Relaxed crystal structures

NbSi2N4 (P-6m2), relaxed in r2SCAN:
{"group": "P-6m2", "cell": {"a": 2.95, "c": 10.899}, "sites": [["Nb", "1a", 0, 0, 0], ["N", "2h", "1/3", "2/3", 0.1157], ["Si", "2h", "1/3", "2/3", 0.2752], ["N", "2i", "2/3", "1/3", 0.3193]]}

Ta3Nb2S2 (I4/mmm), relaxed in r2SCAN:
{"group": "I4/mmm", "cell": {"a": 3.316, "c": 22.121}, "sites": [["Ta", "2a", 0, 0, 0], ["Ta", "4e", 0, 0, 0.4267], ["Nb", "4e", 0, 0, 0.1527], ["S", "4e", 0, 0, 0.3049]]}

Ta3Nb2S2 (I4/mmm), relaxed in PBEsol:
{"group": "I4/mmm", "cell": {"a": 3.288, "c": 21.445}, "sites": [["Ta", "2a", 0, 0, 0], ["Ta", "4e", 0, 0, 0.4249], ["Nb", "4e", 0, 0, 0.1576], ["S", "4e", 0, 0, 0.2995]]}

Ti2Ta3Nb2S2 (I4/mmm), relaxed in r2SCAN:
{"group": "I4/mmm", "cell": {"a": 3.313, "c": 28.57}, "sites": [["Ta", "2a", 0, 0, 0], ["Ta", "4e", 0, 0, 0.4421], ["Nb", "4e", 0, 0, 0.1128], ["Ti", "4e", 0, 0, 0.3253], ["S", "4e", 0, 0, 0.2038]]}

Ta3Nb2V2S2 (I4/mmm), relaxed in r2SCAN:
{"group": "I4/mmm", "cell": {"a": 3.231, "c": 29.296}, "sites": [["Ta", "2a", 0, 0, 0], ["Ta", "4e", 0, 0, 0.4421], ["Nb", "4e", 0, 0, 0.1149], ["V", "4e", 0, 0, 0.3277], ["S", "4e", 0, 0, 0.2027]]}

Ta6Nb2PS (P4mm), relaxed in r2SCAN:
{"group": "P4mm", "cell": {"a": 3.331, "c": 15.695}, "sites": [["Nb", "1a", 0, 0, 0], ["Ta", "1b", 0.5, 0.5, 0.1127], ["Ta", "1a", 0, 0, 0.2143], ["Ta", "1b", 0.5, 0.5, 0.3183], ["Ta", "1a", 0, 0, 0.4222], ["Ta", "1b", 0.5, 0.5, 0.5274], ["Ta", "1a", 0, 0, 0.6291], ["Nb", "1b", 0.5, 0.5, 0.7424], ["S", "1a", 0, 0, 0.7998], ["P", "1b", 0.5, 0.5, 0.9417]]}

Ta7Nb2Bi2 (I4/mmm), relaxed in r2SCAN:
{"group": "I4/mmm", "cell": {"a": 3.385, "c": 39.571}, "sites": [["Ta", "2a", 0, 0, 0], ["Ta", "4e", 0, 0, 0.4597], ["Ta", "4e", 0, 0, 0.0817], ["Ta", "4e", 0, 0, 0.3781], ["Nb", "4e", 0, 0, 0.1594], ["Bi", "4e", 0, 0, 0.2933]]}

Ta7Nb2Pb2 (I4/mmm), relaxed in r2SCAN:
{"group": "I4/mmm", "cell": {"a": 3.332, "c": 40.385}, "sites": [["Ta", "2a", 0, 0, 0], ["Ta", "4e", 0, 0, 0.4599], ["Ta", "4e", 0, 0, 0.0819], ["Ta", "4e", 0, 0, 0.3782], ["Nb", "4e", 0, 0, 0.1593], ["Pb", "4e", 0, 0, 0.29]]}

NaTa14Nb4S4 (P4/mmm), relaxed in r2SCAN:
{"group": "P4/mmm", "cell": {"a": 4.692, "c": 19.452}, "sites": [["Na", "1b", 0, 0, 0.5], ["Ta", "1a", 0, 0, 0], ["Ta", "1c", 0.5, 0.5, 0], ["Ta", "4i", 0, 0.5, 0.0839], ["Ta", "2g", 0, 0, 0.1695], ["Ta", "2h", 0.5, 0.5, 0.1695], ["Ta", "4i", 0, 0.5, 0.2518], ["Nb", "2g", 0, 0, 0.3368], ["Nb", "2h", 0.5, 0.5, 0.339], ["S", "4i", 0, 0.5, 0.3921]]}

RbTa22Nb4S4 (P4/mmm), relaxed in r2SCAN:
{"group": "P4/mmm", "cell": {"a": 4.689, "c": 27.006}, "sites": [["Rb", "1b", 0, 0, 0.5], ["Ta", "1a", 0, 0, 0], ["Ta", "1c", 0.5, 0.5, 0], ["Ta", "4i", 0, 0.5, 0.0611], ["Ta", "2g", 0, 0, 0.1215], ["Ta", "2h", 0.5, 0.5, 0.1214], ["Ta", "4i", 0, 0.5, 0.1824], ["Ta", "2g", 0, 0, 0.2443], ["Ta", "2h", 0.5, 0.5, 0.2442], ["Ta", "4i", 0, 0.5, 0.3036], ["Nb", "2g", 0, 0, 0.365], ["Nb", "2h", 0.5, 0.5, 0.3663], ["S", "4i", 0, 0.5, 0.4046]]}

CsTa10Nb4W12S4 (P4/mmm), relaxed in r2SCAN:
{"group": "P4/mmm", "cell": {"a": 4.581, "c": 27.173}, "sites": [["Cs", "1b", 0, 0, 0.5], ["Ta", "1a", 0, 0, 0], ["Ta", "1c", 0.5, 0.5, 0], ["W", "4i", 0, 0.5, 0.0603], ["W", "2g", 0, 0, 0.116], ["W", "2h", 0.5, 0.5, 0.116], ["Ta", "4i", 0, 0.5, 0.1771], ["W", "2g", 0, 0, 0.2365], ["W", "2h", 0.5, 0.5, 0.2366], ["Ta", "4i", 0, 0.5, 0.2933], ["Nb", "2g", 0, 0, 0.3575], ["Nb", "2h", 0.5, 0.5, 0.359], ["S", "4i", 0, 0.5, 0.3978]]}

CsTa14Nb4W16S4 (P4/mmm), relaxed in r2SCAN:
{"group": "P4/mmm", "cell": {"a": 4.58, "c": 33.605}, "sites": [["Cs", "1b", 0, 0, 0.5], ["Ta", "1a", 0, 0, 0], ["Ta", "1c", 0.5, 0.5, 0], ["W", "4i", 0, 0.5, 0.048], ["Ta", "2g", 0, 0, 0.0953], ["Ta", "2h", 0.5, 0.5, 0.0953], ["W", "4i", 0, 0.5, 0.1445], ["W", "2g", 0, 0, 0.1893], ["W", "2h", 0.5, 0.5, 0.1893], ["Ta", "4i", 0, 0.5, 0.2386], ["W", "2g", 0, 0, 0.2868], ["W", "2h", 0.5, 0.5, 0.2868], ["Ta", "4i", 0, 0.5, 0.3325], ["Nb", "2g", 0, 0, 0.3847], ["Nb", "2h", 0.5, 0.5, 0.386], ["S", "4i", 0, 0.5, 0.4174]]}
